Relaxed structures from a DFT study of interstitial H in amorphous Ga-Zn oxide (Ga:Zn = 1:5)

They can include metastable forms and reference structures, such as a clean host or a free molecule. Learned potentials proposed many of the starting structures, and made any amorphous part.

A periodic cell (Ga12HO78Zn60, charge +1), relaxed in r2SCAN:
151
Lattice="12.4633 0 0 0 12.4633 0 0 0 12.4633" pbc="T T T"
O 2.172 4.326 0.016
O 7.212 3.467 0.061
O 7.284 7.005 0.447
O 6.082 12.331 0.629
O 2.761 11.627 0.825
Zn 0.569 4.992 0.928
O 0.205 9.214 0.924
O 5.137 9.461 0.877
O 3.246 6.789 0.984
Zn 2.68 2.736 1.102
Zn 11.974 7.378 1.074
Zn 7.21 8.974 1.098
O 4.585 2.727 1.217
O 11.961 3.448 1.184
O 10.075 7.943 1.243
Zn 10.72 9.901 1.184
H 6.63 0.254 1.348
Zn 10.098 3.998 1.42
Zn 4.602 11.321 1.47
Zn 10.154 0.593 1.641
Ga 4.278 8.096 1.759
Zn 7.418 2.753 1.857
Zn 1.612 0.214 2.032
O 12.124 0.657 1.967
Zn 6.797 5.994 2.031
O 9.371 2.315 2.139
Zn 1.562 9.633 2.137
O 0.522 6.324 2.424
O 10.316 11.176 2.591
O 1.963 2.019 2.766
Zn 0.014 2.443 2.787
Zn 2.429 6.292 2.782
O 5.573 7.391 2.841
O 6.611 4.319 2.889
O 10.177 5.24 2.899
O 2.892 8.517 2.921
O 7.818 9.264 2.909
O 7.174 1.208 2.976
Zn 4.758 3.626 2.983
Zn 9.573 7.075 3.012
O 1.265 11.122 3.292
O 4.644 11.518 3.377
Zn 11.942 11.889 3.527
O 3.385 4.911 3.767
Zn 9.432 9.875 3.766
Zn 5.604 0.741 3.887
Zn 8.737 1.878 4.025
O 7.893 6.606 3.965
Ga 6.854 8.114 3.983
O 11.322 2.737 4.233
Zn 12.23 6.881 4.202
O 10.744 8.154 4.204
Zn 2.893 11.291 4.3
O 4.684 2.375 4.53
Ga 10.511 4.36 4.475
Zn 2.75 2.08 4.554
Zn 7.389 4.851 4.712
Zn 3.152 8.155 4.845
O 1.608 6.875 5.039
Zn 5.438 10.592 5.034
O 8.885 3.704 5.161
Zn 4.543 5.385 5.196
O 11.926 0.162 5.356
Zn 1.416 4.92 5.448
O 2.594 0.33 5.505
O 11.715 5.354 5.512
O 3.61 9.911 5.494
O 6.667 9.108 5.568
O 1.48 3.039 5.728
O 4.623 7.203 5.653
O 9.607 10.262 5.672
O 5.833 12.376 5.701
O 8.938 0.945 5.77
Zn 10.2 12.031 5.826
Zn 12.098 2.187 5.895
O 6.009 4.551 6.123
Zn 10.598 8.492 6.126
Zn 5.571 2.686 6.355
Zn 0.979 12.256 6.457
Zn 4.16 0.295 6.674
Zn 7.381 0.265 6.8
Ga 5.801 7.931 6.821
Zn 9.081 2.666 6.886
Zn 1.31 7.204 6.977
Zn 8.257 9.724 7.019
O 12.087 8.123 7.265
O 10.994 3.042 7.354
Zn 3.178 9.93 7.387
O 4.117 2.071 7.516
O 7.216 2.144 7.53
Zn 2.181 2.516 7.482
Zn 11.77 4.912 7.525
O 1.387 5.289 7.514
O 7.029 6.805 7.533
O 9.371 8.323 7.738
O 1.363 10.877 7.723
O 7.302 11.11 7.903
O 0.852 1.181 7.979
Zn 6.125 5.203 8.083
O 2.435 8.287 8.143
O 4.148 11.475 8.075
O 5.216 8.936 8.242
O 4.32 5.75 8.371
Zn 0.661 9.31 8.464
Ga 5.683 10.71 8.673
Ga 2.707 5.078 8.812
Zn 11.76 2.017 8.896
Zn 10.837 7.712 8.933
Zn 8.196 7.132 8.961
Zn 1.817 12.179 9.049
O 11.449 5.822 9.209
Zn 3.94 7.568 9.156
O 2.519 3.329 9.336
O 10.627 0.521 9.437
Zn 7.016 1.978 9.443
Zn 4.012 1.925 9.48
O 8.797 2.866 10.011
O 7.314 5.412 9.975
O 12.384 8.536 10.041
O 3.094 0.438 10.24
O 2.337 6.136 10.329
Zn 0.515 6.724 10.371
O 7.767 0.404 10.535
O 5.503 2.428 10.501
O 9.268 7.681 10.471
O 5.622 10.859 10.52
Ga 9.401 1.231 10.618
O 12.055 3.05 10.594
Zn 11.168 4.776 10.863
O 4.702 7.568 10.933
O 0.846 11.468 10.893
Zn 11.421 12 10.881
Zn 1.511 3.194 10.956
Ga 8.172 4.189 11.113
Zn 9.255 9.44 11.12
Zn 6.19 6.373 11.312
Zn 5.156 9.282 11.398
Zn 0.183 9.696 11.519
Ga 6.927 11.658 11.574
O 10.742 10.4 11.741
Ga 2.214 12.456 11.743
O 4.907 4.987 11.78
Ga 3.286 5.787 11.919
O 12.173 6.136 12.036
O 10.406 0.883 12.147
Ga 5.413 3.261 12.128
O 9.597 4.903 12.089
O 7.791 10.117 12.112
O 1.523 1.633 12.299
Zn 9.209 6.85 12.291
Zn 12.009 1.98 12.385

A periodic cell (Ga12HO78Zn60, charge +1), relaxed in HSE06:
151
Lattice="12.4633 0 0 0 12.4633 0 0 0 12.4633" pbc="T T T"
O 7.209 3.46 0.048
O 2.176 4.331 0.021
O 7.28 7.015 0.453
O 6.087 12.332 0.633
O 2.771 11.655 0.804
Zn 0.569 4.992 0.922
O 0.21 9.207 0.924
O 5.124 9.463 0.881
O 3.249 6.806 0.967
Zn 2.684 2.731 1.095
Zn 11.974 7.374 1.069
Zn 7.208 8.982 1.102
O 4.586 2.721 1.191
O 11.963 3.449 1.188
O 10.078 7.936 1.245
Zn 10.723 9.888 1.188
H 6.628 0.253 1.353
Zn 10.105 3.999 1.441
Zn 4.599 11.33 1.467
Zn 10.166 0.593 1.638
Zn 7.422 2.743 1.843
Ga 4.277 8.096 1.763
Zn 1.609 0.208 2.02
O 12.127 0.651 1.976
Zn 6.792 6.005 2.041
O 9.373 2.309 2.152
Zn 1.545 9.603 2.164
O 0.527 6.323 2.422
O 10.33 11.168 2.597
O 1.971 2.01 2.758
Zn 0.023 2.437 2.781
Zn 2.436 6.286 2.764
O 5.578 7.41 2.842
O 6.624 4.312 2.873
O 10.187 5.24 2.918
O 2.889 8.492 2.926
O 7.833 9.267 2.912
O 7.17 1.193 2.958
Zn 4.774 3.611 2.96
Zn 9.584 7.075 3.02
O 1.277 11.116 3.284
O 4.645 11.509 3.374
Zn 11.955 11.881 3.53
O 3.423 4.915 3.711
Zn 9.44 9.884 3.778
Zn 5.606 0.728 3.882
O 7.887 6.606 3.948
Zn 8.716 1.863 4.024
Ga 6.868 8.121 3.975
O 11.36 2.755 4.244
Zn 12.238 6.875 4.2
O 10.752 8.149 4.212
Zn 2.9 11.29 4.301
O 4.683 2.363 4.512
Ga 10.517 4.35 4.482
Zn 2.749 2.078 4.55
Zn 7.4 4.842 4.69
Zn 3.156 8.148 4.854
Zn 5.432 10.592 5.041
O 1.609 6.86 5.053
O 8.89 3.696 5.152
Zn 4.545 5.401 5.15
O 11.925 0.152 5.361
O 2.596 0.325 5.506
Zn 1.353 4.918 5.49
O 11.701 5.358 5.526
O 3.604 9.907 5.496
O 6.668 9.103 5.555
O 1.493 3.041 5.735
O 4.627 7.2 5.662
O 9.619 10.263 5.685
O 5.835 12.376 5.699
O 8.935 0.936 5.77
Zn 12.106 2.186 5.908
Zn 10.206 12.033 5.851
O 5.997 4.54 6.083
Zn 10.603 8.487 6.134
Zn 5.559 2.677 6.338
Zn 0.984 12.252 6.454
Zn 4.161 0.286 6.678
Zn 7.375 0.263 6.805
Ga 5.818 7.931 6.809
Zn 9.068 2.661 6.873
Zn 1.309 7.203 6.986
Zn 8.279 9.722 7.034
O 12.09 8.13 7.273
O 10.98 3.047 7.356
Zn 3.176 9.948 7.392
O 4.114 2.064 7.51
O 7.21 2.141 7.531
Zn 2.182 2.506 7.486
Zn 11.742 4.917 7.546
O 1.365 5.293 7.539
O 7.035 6.794 7.519
O 9.369 8.303 7.742
O 1.363 10.885 7.732
O 7.318 11.105 7.909
O 0.825 1.191 7.967
Zn 6.087 5.214 8.006
O 2.445 8.294 8.136
O 4.186 11.458 8.066
O 5.249 8.922 8.239
O 4.303 5.742 8.375
Zn 0.675 9.304 8.459
Ga 5.704 10.692 8.673
Ga 2.694 5.078 8.821
Zn 11.733 2.023 8.899
Zn 8.205 7.093 8.964
Zn 10.84 7.732 8.95
Zn 3.956 7.568 9.139
Zn 1.739 12.201 9.066
O 11.43 5.834 9.221
O 2.517 3.33 9.332
O 10.613 0.523 9.448
Zn 4.008 1.918 9.475
Zn 7.023 1.983 9.451
O 8.795 2.869 10.03
O 7.338 5.436 10.003
O 12.399 8.547 10.047
O 3.075 0.431 10.216
O 2.327 6.124 10.336
Zn 0.51 6.732 10.375
O 5.496 2.438 10.488
O 9.269 7.701 10.475
O 5.64 10.844 10.517
O 7.767 0.408 10.551
Ga 9.394 1.236 10.628
O 12.056 3.062 10.591
Zn 11.161 4.785 10.872
O 4.696 7.576 10.923
O 0.832 11.49 10.898
Zn 11.398 11.999 10.895
Zn 1.511 3.208 10.954
Ga 8.177 4.2 11.123
Zn 9.242 9.457 11.121
Zn 6.182 6.38 11.317
Zn 5.125 9.289 11.408
Zn 0.184 9.71 11.524
Ga 6.923 11.659 11.579
Ga 2.216 0.006 11.731
O 10.742 10.396 11.748
O 4.904 4.991 11.785
Ga 3.286 5.789 11.917
O 12.176 6.133 12.037
O 10.411 0.894 12.147
Ga 5.415 3.266 12.113
O 9.595 4.904 12.104
O 7.797 10.136 12.13
O 1.524 1.64 12.285
Zn 9.198 6.855 12.286
Zn 12.011 2.001 12.376

A periodic cell (Ga12HO78Zn60, charge +1), relaxed in r2SCAN:
151
Lattice="12.4633 0 0 0 12.4633 0 0 0 12.4633" pbc="T T T"
O 7.294 3.186 0.136
O 2.354 4.366 0.076
O 7.261 7.105 0.426
O 6.11 12.289 0.498
O 2.835 11.699 0.825
Zn 0.683 4.99 0.926
O 5.148 9.487 0.883
O 3.188 6.963 1.01
O 0.191 9.17 0.953
Zn 6.61 1.494 1.12
O 4.749 2.568 1.131
Zn 11.926 7.331 1.068
Zn 7.257 9.043 1.082
Zn 2.804 2.771 1.171
O 12.03 3.457 1.193
O 10.044 7.919 1.225
Zn 10.713 9.844 1.189
Zn 10.216 4.069 1.445
Zn 4.682 11.382 1.427
Zn 10.298 0.405 1.548
H 8.637 2.3 1.586
Zn 6.36 5.997 1.703
Ga 4.236 8.233 1.859
Zn 1.664 0.193 2.041
O 12.186 0.666 1.994
O 9.443 2.187 2.116
Zn 1.448 9.546 2.263
O 0.444 6.316 2.442
O 10.376 11.152 2.599
O 2.029 2.005 2.763
Zn 0.097 2.463 2.798
Zn 2.353 6.379 2.757
O 10.055 5.223 2.925
O 5.553 7.484 2.893
O 7.856 9.335 2.892
O 6.92 1.658 3.021
Zn 5.383 3.12 2.982
Zn 9.575 7.093 3.02
O 2.852 8.539 3.038
O 6.191 4.811 3.135
O 1.276 11.119 3.312
O 4.67 11.435 3.371
Zn 11.982 11.914 3.575
Zn 9.495 9.844 3.798
O 3.069 5.008 3.878
Ga 6.931 8.148 3.948
Zn 5.602 0.586 3.954
Zn 8.586 2.031 4.002
O 11.347 2.815 4.188
O 10.779 8.201 4.185
O 8.072 6.785 4.25
Zn 12.231 6.866 4.272
Zn 2.902 11.237 4.328
Ga 10.497 4.405 4.508
Zn 4.808 5.468 4.534
Zn 2.735 2.081 4.577
O 4.661 2.248 4.551
Zn 7.501 5.022 4.706
Zn 3.158 8.062 4.963
O 8.857 3.7 5.129
O 1.525 6.991 5.149
Zn 5.422 10.523 5.074
O 11.908 0.212 5.382
Zn 1.822 4.966 5.41
O 2.581 0.294 5.512
O 3.614 9.857 5.524
O 11.514 5.483 5.589
O 6.679 9.1 5.565
O 8.865 0.948 5.665
O 4.646 7.043 5.689
O 9.617 10.27 5.704
O 5.828 12.305 5.748
O 1.489 3.057 5.752
Zn 10.163 12.059 5.779
Zn 12.109 2.251 5.856
O 5.988 4.459 5.872
Zn 10.55 8.401 6.123
Zn 5.58 2.643 6.33
Zn 0.953 12.287 6.504
Zn 4.135 0.283 6.696
Zn 7.392 0.235 6.824
Ga 5.842 7.899 6.77
Zn 9.083 2.641 6.854
Zn 8.277 9.684 7.038
Zn 1.201 7.208 7.054
O 10.991 3.019 7.341
O 12.016 8.176 7.348
Zn 3.128 9.9 7.395
O 4.133 2.067 7.527
O 7.232 2.116 7.519
Zn 2.182 2.528 7.495
Zn 11.776 4.927 7.486
O 1.421 5.28 7.48
Zn 5.729 5.24 7.551
O 6.953 6.7 7.579
O 9.3 8.204 7.707
O 1.36 10.889 7.755
O 7.305 11.072 7.904
O 0.906 1.166 8.041
O 4.122 11.441 8.086
O 2.386 8.279 8.201
O 5.192 8.884 8.186
Zn 0.619 9.355 8.52
O 4.313 5.702 8.622
Ga 5.67 10.647 8.626
Zn 11.797 2.023 8.898
Ga 2.638 5.088 8.862
Zn 8.189 6.967 8.976
Zn 10.808 7.692 8.952
Zn 3.933 7.579 9.132
Zn 1.955 12.177 9.053
O 11.498 5.812 9.21
O 10.651 0.51 9.423
Zn 7.024 2.083 9.437
O 2.499 3.329 9.353
Zn 4.037 2.002 9.499
O 8.837 2.855 10.034
O 12.381 8.57 10.109
O 7.501 5.459 10.245
O 3.208 0.469 10.265
O 5.508 2.759 10.418
O 2.313 6.097 10.414
Zn 0.519 6.772 10.41
O 7.716 0.438 10.503
O 9.317 7.681 10.45
O 5.646 10.705 10.464
Ga 9.393 1.182 10.584
O 12.109 3.059 10.602
Zn 11.493 12.016 10.849
Zn 11.199 4.777 10.86
O 0.917 11.505 10.924
Zn 1.567 3.259 11.022
O 4.612 7.494 10.97
Zn 9.346 9.434 11.106
Ga 8.246 4.098 11.242
Zn 6.238 6.46 11.231
Zn 5.081 9.229 11.44
Ga 6.92 11.59 11.489
Zn 0.241 9.743 11.574
Ga 2.283 0.062 11.755
O 10.788 10.45 11.769
Ga 3.393 5.946 11.965
O 10.432 0.908 12.125
Ga 5.49 3.428 12.109
O 12.215 6.09 12.055
O 7.873 10.124 12.073
O 9.657 4.875 12.168
O 1.588 1.697 12.322
O 5.103 5.203 12.315
Zn 9.155 6.83 12.255
Zn 12.054 2.004 12.367

A periodic cell (Ga12HO78Zn60, charge +1), relaxed in HSE06:
151
Lattice="12.4633 0 0 0 12.4633 0 0 0 12.4633" pbc="T T T"
O 7.279 3.19 0.124
O 2.334 4.365 0.077
O 7.265 7.094 0.44
O 6.103 12.29 0.493
O 2.831 11.709 0.812
Zn 0.664 4.989 0.922
O 0.204 9.169 0.947
O 5.129 9.486 0.874
O 3.2 6.946 1.008
Zn 6.594 1.499 1.11
O 4.748 2.575 1.12
Zn 11.937 7.334 1.067
Zn 7.243 9.044 1.095
Zn 2.802 2.769 1.16
O 12.014 3.457 1.193
O 10.053 7.912 1.229
Zn 10.723 9.832 1.188
Zn 10.2 4.066 1.447
Zn 4.676 11.379 1.425
Zn 10.306 0.404 1.553
H 8.626 2.287 1.609
Zn 6.407 6.02 1.764
Ga 4.238 8.221 1.846
Zn 1.661 0.202 2.033
O 12.187 0.666 2.002
O 9.436 2.174 2.121
Zn 1.459 9.551 2.258
O 0.448 6.313 2.439
O 10.391 11.144 2.597
O 2.029 2.011 2.757
Zn 0.092 2.463 2.791
Zn 2.355 6.379 2.762
O 10.053 5.219 2.928
O 5.575 7.521 2.873
O 7.868 9.335 2.9
O 6.918 1.66 3.01
Zn 5.393 3.119 2.971
Zn 9.581 7.09 3.031
O 2.858 8.526 3.022
O 6.18 4.813 3.163
O 1.292 11.123 3.301
O 4.678 11.441 3.368
Zn 11.996 11.906 3.573
Zn 9.504 9.851 3.803
O 3.065 5.013 3.894
Zn 5.603 0.591 3.957
Zn 8.579 2.028 4.007
Ga 6.936 8.16 3.956
O 11.357 2.824 4.191
O 8.055 6.78 4.233
O 10.78 8.199 4.191
Zn 12.236 6.865 4.273
Zn 2.914 11.241 4.324
O 4.664 2.253 4.545
Ga 10.497 4.402 4.506
Zn 2.737 2.082 4.572
Zn 4.797 5.44 4.577
Zn 7.492 5.026 4.734
Zn 3.172 8.068 4.954
O 8.858 3.702 5.125
O 1.531 7 5.145
Zn 5.422 10.53 5.085
O 11.913 0.206 5.379
Zn 1.812 4.966 5.414
O 2.588 0.293 5.511
O 3.615 9.862 5.523
O 11.515 5.479 5.582
O 6.686 9.105 5.568
O 8.867 0.946 5.669
O 4.676 7.064 5.658
O 9.634 10.278 5.708
O 5.836 12.313 5.745
O 1.493 3.054 5.754
Zn 10.173 12.069 5.8
Zn 12.111 2.257 5.858
O 5.986 4.457 5.909
Zn 10.564 8.417 6.131
Zn 5.569 2.639 6.331
Zn 0.962 12.287 6.497
Zn 4.139 0.274 6.701
Zn 7.391 0.238 6.83
Zn 9.072 2.645 6.846
Ga 5.858 7.892 6.763
Zn 1.218 7.209 7.047
Zn 8.295 9.692 7.037
O 10.982 3.026 7.34
O 12.03 8.173 7.344
Zn 3.13 9.923 7.397
O 4.125 2.057 7.523
O 7.23 2.113 7.527
Zn 2.18 2.521 7.495
Zn 11.77 4.934 7.484
O 1.416 5.283 7.485
Zn 5.779 5.236 7.604
O 6.98 6.702 7.564
O 9.314 8.215 7.719
O 1.359 10.897 7.758
O 7.323 11.073 7.91
O 0.878 1.176 8.03
O 4.163 11.425 8.074
O 2.403 8.288 8.187
O 5.231 8.867 8.188
Zn 0.638 9.342 8.505
O 4.297 5.711 8.579
Ga 5.694 10.63 8.623
Zn 11.768 2.027 8.895
Ga 2.639 5.088 8.857
Zn 8.204 6.967 8.975
Zn 10.821 7.704 8.956
Zn 3.949 7.58 9.119
Zn 1.862 12.198 9.077
O 11.487 5.817 9.21
O 2.501 3.333 9.348
O 10.636 0.509 9.431
Zn 7.031 2.063 9.448
Zn 4.026 1.986 9.493
O 8.831 2.852 10.053
O 12.399 8.57 10.102
O 3.178 0.457 10.245
O 7.486 5.461 10.245
O 5.503 2.727 10.413
O 2.309 6.085 10.409
Zn 0.513 6.765 10.408
O 7.725 0.428 10.52
O 9.315 7.688 10.457
O 5.66 10.7 10.457
Ga 9.391 1.185 10.597
O 12.104 3.063 10.6
Zn 11.189 4.78 10.859
O 0.898 11.518 10.926
Zn 11.464 12.004 10.859
Zn 1.562 3.263 11.013
O 4.609 7.503 10.962
Zn 9.32 9.441 11.106
Ga 8.233 4.105 11.24
Zn 6.227 6.456 11.261
Zn 5.059 9.239 11.435
Ga 6.912 11.586 11.494
Zn 0.234 9.743 11.567
Ga 2.277 0.063 11.748
O 10.781 10.433 11.767
Ga 3.379 5.935 11.959
O 10.438 0.902 12.127
Ga 5.482 3.423 12.09
O 12.206 6.09 12.052
O 7.86 10.126 12.086
O 9.643 4.871 12.165
O 1.587 1.694 12.312
O 5.072 5.182 12.265
Zn 9.159 6.832 12.257
Zn 12.053 2.016 12.361

A periodic cell (Ga12HO78Zn60, charge -1), relaxed in r2SCAN:
151
Lattice="12.4633 0 0 0 12.4633 0 0 0 12.4633" pbc="T T T"
O 7.184 3.18 0.043
O 1.973 4.3 0.154
H 6.221 5.752 0.309
O 6.367 12.407 0.614
O 0.456 9.259 0.82
O 5.241 9.465 0.891
O 2.866 11.61 0.858
Zn 0.292 4.927 0.998
O 3.429 6.662 1.012
Zn 12.191 7.448 1.051
O 4.59 2.657 1.195
Zn 2.699 2.825 1.219
O 11.744 3.351 1.183
O 10.365 8.047 1.172
Zn 10.958 9.907 1.187
Zn 7.343 1.535 1.256
Zn 7.37 9.045 1.279
Zn 9.829 3.777 1.423
O 7.987 7.156 1.354
Zn 4.868 11.406 1.413
Zn 10.253 0.408 1.584
Ga 4.352 8.114 1.763
Zn 6.543 5.987 1.915
Zn 1.869 9.874 1.911
Zn 1.684 0.283 2.026
O 12.173 0.624 1.957
O 9.182 1.961 1.996
O 0.491 6.287 2.427
O 10.437 11.107 2.608
Zn 2.409 6.291 2.72
O 1.906 2.073 2.807
Zn 12.415 2.424 2.777
O 9.98 5.139 2.805
O 2.893 8.508 2.824
Zn 5.405 3.13 2.932
Zn 9.432 7.032 2.853
O 5.609 7.512 2.943
O 6.841 1.718 3.134
O 7.768 9.53 3.098
O 1.335 11.165 3.239
O 4.66 11.477 3.344
O 6.156 4.816 3.37
Zn 12.026 11.878 3.552
Zn 9.549 9.788 3.788
Zn 5.521 0.649 3.976
Zn 8.611 2.037 3.951
O 3.04 4.976 3.965
Ga 6.959 8.156 4.043
O 11.187 2.75 4.159
Zn 12.201 6.911 4.218
O 10.675 8.114 4.162
Zn 2.901 11.306 4.32
Ga 10.436 4.416 4.429
O 8.101 6.809 4.417
Zn 2.707 2.186 4.585
O 4.621 2.346 4.606
Zn 4.761 5.388 4.761
Zn 3.127 8.116 4.78
Zn 7.447 5.075 4.919
Zn 5.413 10.513 5.024
O 1.49 7.052 5.089
O 8.833 3.721 5.15
O 11.897 0.189 5.354
Zn 1.7 4.996 5.398
O 2.55 0.354 5.489
O 11.577 5.403 5.493
O 3.569 9.88 5.467
O 8.866 0.927 5.642
O 4.541 7.105 5.643
O 6.607 9.091 5.656
O 9.605 10.237 5.724
O 5.765 12.294 5.737
Zn 12.04 2.238 5.804
O 1.388 3.072 5.754
Zn 10.149 12.025 5.757
Zn 10.475 8.365 6.11
O 6.009 4.571 6.208
Zn 5.545 2.735 6.373
Zn 0.944 12.303 6.494
Zn 4.104 0.334 6.674
Zn 7.364 0.219 6.752
Zn 9.065 2.619 6.825
Ga 5.674 7.882 6.816
Zn 1.25 7.213 7.006
Zn 8.181 9.674 7.004
O 10.979 2.997 7.326
O 11.981 8.078 7.275
Zn 11.776 4.904 7.44
Zn 3.126 9.875 7.358
O 4.075 2.107 7.519
O 7.224 2.079 7.497
Zn 2.13 2.57 7.486
O 1.399 5.285 7.494
O 6.883 6.865 7.698
O 1.314 10.859 7.707
O 9.28 8.268 7.773
O 7.222 11.088 7.881
O 0.929 1.147 8.037
Zn 6.036 5.177 8.076
O 5.03 8.996 8.149
O 4.019 11.509 8.09
O 2.338 8.285 8.221
Zn 0.552 9.311 8.425
O 4.277 5.803 8.498
Ga 5.588 10.727 8.65
Zn 11.808 1.992 8.858
Ga 2.667 5.113 8.871
Zn 10.757 7.629 8.911
Zn 2.002 12.12 9.006
Zn 8.099 7.13 9.069
O 11.41 5.742 9.184
Zn 3.889 7.634 9.218
O 10.698 0.466 9.37
Zn 7.074 1.85 9.398
O 2.467 3.349 9.358
Zn 3.999 1.999 9.474
O 8.832 2.782 10.005
O 7.219 5.215 9.957
O 12.286 8.495 10.007
O 3.113 0.5 10.287
O 7.877 0.262 10.442
O 2.247 6.145 10.412
Zn 0.409 6.68 10.371
O 5.563 2.176 10.486
O 5.601 10.834 10.488
Ga 9.47 1.147 10.561
O 12.061 2.997 10.594
O 9.214 7.565 10.562
Zn 11.094 4.693 10.845
Zn 11.501 11.943 10.801
O 4.856 7.572 10.879
O 0.924 11.427 10.886
Zn 1.518 3.136 11.006
Ga 8.107 4.049 11.129
Zn 5.877 5.995 11.139
Zn 9.316 9.328 11.237
O 4.492 4.581 11.363
Zn 5.605 9.165 11.435
Zn 0.231 9.656 11.434
Ga 6.926 11.632 11.523
O 10.772 10.392 11.727
Ga 2.257 12.429 11.767
Ga 3.138 5.636 11.99
O 12.059 6.099 12.037
O 7.642 9.913 11.995
O 10.47 0.785 12.091
Ga 5.378 3.111 12.058
O 9.517 4.795 12.085
O 1.552 1.595 12.374
Zn 12.028 1.924 12.378
Zn 9.339 6.775 12.43

A periodic cell (Ga12HO78Zn60, charge -1), relaxed in HSE06:
151
Lattice="12.4633 0 0 0 12.4633 0 0 0 12.4633" pbc="T T T"
O 7.18 3.187 0.042
O 1.976 4.295 0.154
H 6.197 5.722 0.314
O 6.362 12.408 0.611
O 0.457 9.246 0.816
O 2.86 11.614 0.846
O 5.224 9.464 0.892
Zn 0.295 4.923 0.99
O 3.421 6.669 1
Zn 12.185 7.439 1.047
O 4.594 2.67 1.186
Zn 2.703 2.813 1.211
O 11.747 3.349 1.187
O 10.364 8.036 1.182
Zn 10.96 9.891 1.187
Zn 7.334 1.54 1.257
O 7.984 7.155 1.338
Zn 7.364 9.04 1.282
Zn 9.833 3.77 1.432
Zn 4.861 11.408 1.411
Zn 10.262 0.403 1.584
Ga 4.35 8.106 1.759
Zn 6.547 5.989 1.916
Zn 1.857 9.857 1.92
Zn 1.677 0.275 2.019
O 12.173 0.617 1.969
O 9.18 1.946 2
O 0.486 6.28 2.424
O 10.449 11.097 2.61
Zn 2.402 6.299 2.715
O 1.913 2.063 2.8
Zn 12.42 2.416 2.772
O 9.973 5.129 2.814
O 2.897 8.495 2.823
Zn 5.404 3.131 2.933
Zn 9.428 7.024 2.852
O 5.62 7.524 2.927
O 6.835 1.719 3.133
O 7.781 9.52 3.097
O 1.345 11.158 3.236
O 4.663 11.483 3.342
O 6.156 4.816 3.369
Zn 12.035 11.866 3.555
Zn 9.555 9.788 3.797
Zn 5.52 0.652 3.984
Zn 8.601 2.026 3.951
O 3.041 4.995 3.967
Ga 6.964 8.156 4.038
O 11.211 2.762 4.163
Zn 12.2 6.904 4.22
O 10.676 8.113 4.169
Zn 2.909 11.303 4.319
Ga 10.438 4.41 4.431
O 8.093 6.806 4.41
Zn 2.703 2.172 4.582
O 4.618 2.343 4.604
Zn 4.765 5.394 4.752
Zn 3.129 8.115 4.787
Zn 7.45 5.065 4.907
Zn 5.412 10.519 5.026
O 8.836 3.713 5.143
O 1.489 7.055 5.093
O 11.9 0.181 5.357
Zn 1.711 4.996 5.402
O 2.553 0.346 5.491
O 11.564 5.404 5.495
O 3.572 9.88 5.468
O 8.866 0.918 5.646
O 4.562 7.115 5.631
O 6.614 9.096 5.644
O 9.614 10.242 5.733
O 5.766 12.296 5.74
Zn 12.049 2.245 5.807
O 1.402 3.071 5.759
Zn 10.158 12.03 5.778
Zn 10.479 8.37 6.116
O 6.009 4.566 6.201
Zn 5.539 2.734 6.374
Zn 0.947 12.301 6.496
Zn 4.103 0.327 6.678
Zn 7.359 0.221 6.759
Zn 9.059 2.615 6.815
Ga 5.686 7.896 6.803
Zn 1.246 7.208 7.007
Zn 8.193 9.676 7.009
O 10.977 2.996 7.327
O 11.984 8.084 7.278
Zn 11.769 4.906 7.44
Zn 3.128 9.886 7.36
O 4.077 2.099 7.521
O 7.225 2.074 7.506
Zn 2.136 2.563 7.49
O 1.398 5.284 7.499
O 6.878 6.878 7.7
O 1.317 10.862 7.712
O 9.28 8.261 7.779
O 7.225 11.084 7.884
O 0.922 1.15 8.035
Zn 6.015 5.203 8.048
O 5.035 9 8.136
O 4.03 11.506 8.093
O 2.342 8.287 8.21
Zn 0.565 9.304 8.419
O 4.262 5.802 8.495
Ga 5.593 10.722 8.648
Zn 11.795 1.985 8.857
Ga 2.658 5.114 8.878
Zn 10.766 7.643 8.918
Zn 1.98 12.127 9.014
Zn 8.111 7.106 9.069
O 11.405 5.749 9.183
Zn 3.9 7.635 9.202
O 10.685 0.463 9.376
Zn 7.081 1.855 9.412
O 2.469 3.351 9.357
Zn 3.999 1.992 9.476
O 8.83 2.782 10.028
O 7.236 5.235 9.976
O 12.3 8.504 10.009
O 3.11 0.494 10.287
O 2.237 6.135 10.415
Zn 0.405 6.687 10.371
O 7.88 0.265 10.458
O 5.562 2.203 10.48
O 5.612 10.837 10.481
Ga 9.468 1.149 10.57
O 12.06 2.999 10.592
O 9.221 7.579 10.564
Zn 11.092 4.697 10.841
Zn 11.485 11.936 10.806
O 4.862 7.585 10.865
O 0.915 11.438 10.885
Zn 1.515 3.139 11.002
Ga 8.109 4.059 11.138
Zn 5.868 6.003 11.136
Zn 9.298 9.343 11.232
O 4.487 4.59 11.364
Zn 5.577 9.182 11.441
Zn 0.231 9.667 11.437
Ga 6.922 11.633 11.526
O 10.77 10.386 11.731
Ga 2.253 12.432 11.762
Ga 3.132 5.634 11.989
O 12.066 6.094 12.034
O 7.639 9.926 12.004
O 10.477 0.785 12.089
Ga 5.379 3.128 12.055
O 9.521 4.793 12.087
O 1.549 1.592 12.367
Zn 12.025 1.937 12.372
Zn 9.339 6.776 12.423
